Relaxed point defects in PtAg3 (I4/mmm)

Each is one defect in a periodic cell, named by the atoms that it adds and removes. Nearby atoms may have rearranged, and its site needn't be the most stable one. Unless it was free, the lattice is the bulk crystal's, which may come from another functional.

One Pt vacancy (Ag36Pt11), relaxed in r2SCAN:
47
Lattice="-6.1253 -6.1253 -3.9935 6.1253 -6.1253 -3.9935 4.0835 -4.0835 7.9871" pbc="T T T"
Ag 0.002 -10.227 -6.012
Pt 2.026 -10.231 -4.002
Ag 0.001 -8.165 -3.994
Ag 4.085 -8.166 -3.994
Pt 2.074 -6.127 -3.992
Ag 2.041 -12.254 -1.99
Ag -0.001 -10.212 -1.995
Ag 4.084 -10.21 -1.996
Ag -2.044 -8.168 -2.004
Ag 2.042 -8.168 -1.999
Ag 6.128 -8.154 -2.016
Ag -4.098 -6.131 -2.019
Ag -0.002 -6.125 -2
Ag 4.099 -6.131 -2.017
Ag -2.043 -4.081 -1.999
Ag 2.041 -4.082 -1.997
Pt 4.085 -12.283 0.003
Pt -0.018 -12.23 0.013
Ag -2.045 -10.198 0.014
Ag 2.045 -10.208 0.002
Ag 6.125 -10.21 0.001
Pt -0.006 -8.169 0.005
Pt 4.089 -8.165 -0.005
Ag -2.042 -6.124 -0.001
Ag 2.039 -6.126 -0.002
Ag 6.128 -6.136 -0.014
Pt -0.001 -4.051 -0.003
Pt 4.101 -4.104 -0.013
Ag 2.039 -2.039 -0.005
Ag 2.043 -12.252 1.997
Ag 6.127 -12.253 1.999
Ag -0.016 -10.203 2.017
Ag 4.085 -10.209 2
Ag 8.182 -10.203 2.019
Ag -2.044 -8.18 2.016
Ag 2.042 -8.166 1.999
Ag 6.128 -8.166 2.004
Ag 0 -6.124 1.996
Ag 4.084 -6.122 1.995
Ag 2.043 -4.08 1.99
Pt 2.01 -10.207 3.992
Ag -0.001 -8.168 3.994
Ag 4.083 -8.169 3.994
Ag 8.169 -8.17 3.998
Pt 2.058 -6.103 4.002
Pt 2.042 -2.042 3.994
Ag 4.082 -6.107 6.012

One Ag vacancy (Ag35Pt12), relaxed in r2SCAN:
47
Lattice="-6.1253 -6.1253 -3.9935 6.1253 -6.1253 -3.9935 4.0835 -4.0835 7.9871" pbc="T T T"
Pt 2.028 -14.273 -4.006
Ag 0 -12.178 -4.023
Pt 2.05 -10.208 -3.984
Ag -4.082 -8.167 -3.996
Ag 0.002 -8.232 -4.021
Ag 4.079 -8.164 -4.003
Pt -2.052 -6.137 -3.994
Pt 2.055 -6.131 -3.997
Ag 2.042 -12.248 -1.996
Ag 0.005 -10.208 -1.987
Ag 4.09 -10.201 -1.996
Ag -2.048 -8.162 -2
Ag 2.055 -8.158 -1.998
Ag 6.12 -8.153 -1.999
Ag -4.137 -6.08 -2.002
Ag 0.003 -6.137 -2.015
Ag 4.133 -6.08 -1.998
Ag -2.06 -4.089 -2.009
Ag 2.063 -4.091 -2.004
Ag 2.114 -14.295 0.032
Pt 0.025 -12.255 0.014
Pt 4.081 -12.242 -0.008
Ag 2.053 -10.205 0.015
Ag 6.12 -10.208 0.011
Pt 0.003 -8.165 -0.001
Pt 4.094 -8.146 0.008
Ag -2.047 -6.124 -0.015
Ag 2.048 -6.126 -0.004
Pt 0 -4.087 -0.014
Pt 4.075 -4.085 0.018
Ag 2.093 -12.299 2.003
Ag 6.074 -12.299 1.999
Ag 0.007 -10.212 1.998
Ag 4.088 -10.216 2.009
Ag 8.157 -10.207 1.991
Ag -2.047 -8.165 1.988
Ag 2.032 -8.165 2.013
Ag 6.138 -8.152 2.003
Ag -0.006 -6.129 1.996
Ag 4.089 -6.123 2.01
Ag 2.029 -4.086 2.005
Ag -0.076 -8.171 4.026
Ag 4.087 -8.17 3.994
Pt 2.019 -6.135 4.003
Ag 4.078 -4.085 3.995
Ag 4.083 -6.136 5.979
Pt 4.081 -4.098 7.966
